Relaxed structures from a DFT study of a free-standing (111) film of 5 cation layers cut from non-polar orthorhombic (Pbcn) HfO2; indexed on a 4.9 × 5.7 × 5.2 Å cell, in-plane lattice relaxed, with areas as cut, bare

They can include metastable forms, forms that only their symmetry keeps from distorting, and reference structures, such as a clean host or a free molecule. Many lattices were held, and may come from another functional. Learned potentials proposed many of the starting structures, and made any amorphous part.

A film (20 Hf and 40 O atoms), relaxed in r2SCAN+rVV10 with the lattice free:
60
Lattice="7.1272 0.2346 0 -3.1255 6.5677 0 0 0 27.6" pbc="T T F"
O 0.703 2.319 7.01
O 2.963 0.496 7.338
O 4.933 3.148 7.263
O 3.228 6.413 7.527
Hf 1.042 0.629 7.973
Hf 4.668 1.166 8.029
Hf -0.334 3.51 8.203
Hf 3.534 4.384 8.282
O -1.728 5.094 8.621
O 1.506 4.346 8.673
O -0.596 1.738 9.143
O 3.606 2.54 9.262
O 4.438 0.209 9.819
O 1.543 0.755 10.014
O 3.466 5.029 10.239
O -0.332 3.96 10.434
Hf 1.482 4.996 10.759
Hf -1.827 5.375 10.878
Hf 3.371 1.561 11.022
Hf 0.023 1.916 11.146
O 1.864 2.955 11.481
O 5.192 2.086 11.677
O -0.038 6.165 11.873
O 0.251 0.159 12.112
O 4.913 4.586 12.627
O 2.077 5.182 12.839
O -0.031 2.709 13.13
O 3.289 1.834 13.291
Hf 5.136 2.857 13.67
Hf 1.804 3.253 13.732
Hf 3.894 5.955 13.868
Hf 0.561 6.352 13.93
O 5.534 0.807 14.309
O -1.399 6.265 14.47
O 3.621 4.027 14.761
O 0.785 4.623 14.973
O 1.446 2.247 15.489
O 5.736 3.043 15.727
O 3.631 0.555 15.923
O 3.833 6.253 16.12
Hf 1.673 0.491 16.454
Hf 5.451 1.079 16.578
Hf 0.398 3.599 16.722
Hf 4.216 4.213 16.84
O -1.097 5.014 17.165
O 2.232 4.179 17.36
O 0.153 1.651 17.586
O 4.386 2.432 17.781
O 2.093 6.669 18.339
O 2.293 0.668 18.457
O 4.192 4.863 18.927
O 0.299 3.88 18.979
Hf 2.164 4.824 19.318
Hf -1.095 5.464 19.397
Hf 4.156 1.474 19.572
Hf 0.654 1.777 19.627
O 2.469 2.795 20.072
O 5.86 2.146 20.263
O 0.765 6.061 20.337
O 0.993 0.087 20.59
